Relaxed structures: Fr4SeS5

In Fr4SeS5, every Fr atom was replaced by K, Rb or Cs. Each began in the structure of Fr4SeS5, and the atoms and the lattice relaxed within its symmetry.

Fr4SeS5 (Cm), relaxed in TM (VASP):
{"group": "Cm", "cell": {"a": 11.368, "b": 7.576, "c": 8.098, "beta": 90.38}, "sites": [["Fr", "2a", 0.0712, 0, 0.0057], ["Fr", "2a", 0.0972, 0.5, 0.7258], ["Fr", "2a", 0.4042, 0, 0.217], ["Fr", "2a", 0.4294, 0.5, 0.5033], ["S", "2a", 0.2101, 0.5, 0.1994], ["S", "4b", 0.1704, 0.2788, 0.3431], ["S", "4b", 0.3307, 0.23, 0.841], ["Se", "2a", 0.2856, 0, 0.6796]]}

K4SeS5 (Cm), relaxed in PBEsol (our DFT code):
{"group": "Cm", "cell": {"a": 10.022, "b": 7.197, "c": 7.313, "beta": 90.61}, "sites": [["K", "2a", 0.0796, 0, 0.004], ["K", "2a", 0.1023, 0.5, 0.7308], ["K", "2a", 0.3998, 0, 0.2156], ["K", "2a", 0.4211, 0.5, 0.5073], ["S", "2a", 0.2075, 0.5, 0.1888], ["S", "4b", 0.1614, 0.2661, 0.3481], ["S", "4b", 0.3389, 0.2414, 0.8467], ["Se", "2a", 0.2891, 0, 0.6628]]}

K4SeS5 (Cm), relaxed in TM (VASP):
{"group": "Cm", "cell": {"a": 9.911, "b": 7.276, "c": 7.348, "beta": 90.19}, "sites": [["K", "2a", 0.0774, 0, 0.0062], ["K", "2a", 0.1056, 0.5, 0.7303], ["K", "2a", 0.3966, 0, 0.2176], ["K", "2a", 0.4224, 0.5, 0.5058], ["S", "2a", 0.2071, 0.5, 0.1862], ["S", "4b", 0.1588, 0.271, 0.3466], ["S", "4b", 0.342, 0.2375, 0.847], ["Se", "2a", 0.2894, 0, 0.6656]]}

Rb4SeS5 (Cm), relaxed in PBEsol (our DFT code):
{"group": "Cm", "cell": {"a": 10.493, "b": 7.379, "c": 7.608, "beta": 90.72}, "sites": [["Rb", "2a", 0.0778, 0, 0.0034], ["Rb", "2a", 0.102, 0.5, 0.7289], ["Rb", "2a", 0.3998, 0, 0.2163], ["Rb", "2a", 0.4237, 0.5, 0.5054], ["S", "2a", 0.2065, 0.5, 0.1953], ["S", "4b", 0.1632, 0.2711, 0.3467], ["S", "4b", 0.3373, 0.2365, 0.8433], ["Se", "2a", 0.2891, 0, 0.6696]]}

Rb4SeS5 (Cm), relaxed in TM (VASP):
{"group": "Cm", "cell": {"a": 10.414, "b": 7.447, "c": 7.64, "beta": 90.27}, "sites": [["Rb", "2a", 0.0749, 0, 0.0058], ["Rb", "2a", 0.1031, 0.5, 0.7296], ["Rb", "2a", 0.3985, 0, 0.2183], ["Rb", "2a", 0.4256, 0.5, 0.5046], ["S", "2a", 0.2077, 0.5, 0.1912], ["S", "4b", 0.163, 0.2755, 0.3448], ["S", "4b", 0.3379, 0.233, 0.8443], ["Se", "2a", 0.2884, 0, 0.6712]]}

Cs4SeS5 (Cm), relaxed in PBEsol (our DFT code) (doubtful: two programs disagree under PBEsol):
{"group": "Cm", "cell": {"a": 11.031, "b": 7.567, "c": 7.957, "beta": 90.85}, "sites": [["Cs", "2a", 0.0761, 0, 0.0016], ["Cs", "2a", 0.101, 0.5, 0.727], ["Cs", "2a", 0.4006, 0, 0.2169], ["Cs", "2a", 0.4256, 0.5, 0.5026], ["S", "2a", 0.2057, 0.5, 0.2027], ["S", "4b", 0.1651, 0.2763, 0.3452], ["S", "4b", 0.3359, 0.2316, 0.8402], ["Se", "2a", 0.289, 0, 0.6775]]}

Cs4SeS5 (Cm), relaxed in TM (VASP):
{"group": "Cm", "cell": {"a": 11.081, "b": 7.56, "c": 7.984, "beta": 90.35}, "sites": [["Cs", "2a", 0.073, 0, 0.0048], ["Cs", "2a", 0.0995, 0.5, 0.7273], ["Cs", "2a", 0.4019, 0, 0.218], ["Cs", "2a", 0.4278, 0.5, 0.5021], ["S", "2a", 0.2084, 0.5, 0.1977], ["S", "4b", 0.1674, 0.2785, 0.3436], ["S", "4b", 0.3337, 0.2303, 0.8419], ["Se", "2a", 0.2872, 0, 0.6781]]}

Cs4SeS5 (Cm), held on the lattice of Fr4SeS5, relaxed in r2SCAN (our DFT code):
{"group": "Cm", "cell": {"a": 11.449, "b": 7.842, "c": 8.338, "beta": 90.67}, "sites": [["Cs", "2a", 0.0815, 0, 0.9977], ["Cs", "2a", 0.1073, 0.5, 0.7309], ["Cs", "2a", 0.3951, 0, 0.2214], ["Cs", "2a", 0.4189, 0.5, 0.4965], ["S", "2a", 0.1968, 0.5, 0.2058], ["S", "4b", 0.1586, 0.2832, 0.3416], ["S", "4b", 0.3428, 0.2262, 0.8382], ["Se", "2a", 0.2977, 0, 0.6871]]}

Cs4SeS5 (Cm), held on the lattice of Fr4SeS5, relaxed in PBEsol (our DFT code):
{"group": "Cm", "cell": {"a": 11.295, "b": 7.648, "c": 8.082, "beta": 90.9}, "sites": [["Cs", "2a", 0.0833, 0, 0.9974], ["Cs", "2a", 0.1043, 0.5, 0.7286], ["Cs", "2a", 0.3982, 0, 0.2188], ["Cs", "2a", 0.4179, 0.5, 0.4981], ["S", "2a", 0.1988, 0.5, 0.2057], ["S", "4b", 0.1601, 0.2776, 0.345], ["S", "4b", 0.3411, 0.231, 0.8394], ["Se", "2a", 0.2952, 0, 0.6816]]}

Cs4SeS5 (Cm), held on the lattice of Fr4SeS5, relaxed in TM (VASP):
{"group": "Cm", "cell": {"a": 11.366, "b": 7.572, "c": 8.097, "beta": 90.36}, "sites": [["Cs", "2a", 0.0802, 0, 0], ["Cs", "2a", 0.1025, 0.5, 0.7289], ["Cs", "2a", 0.3993, 0, 0.2195], ["Cs", "2a", 0.4208, 0.5, 0.4979], ["S", "2a", 0.2018, 0.5, 0.2012], ["S", "4b", 0.1626, 0.2776, 0.3441], ["S", "4b", 0.3385, 0.2314, 0.8411], ["Se", "2a", 0.2933, 0, 0.6811]]}
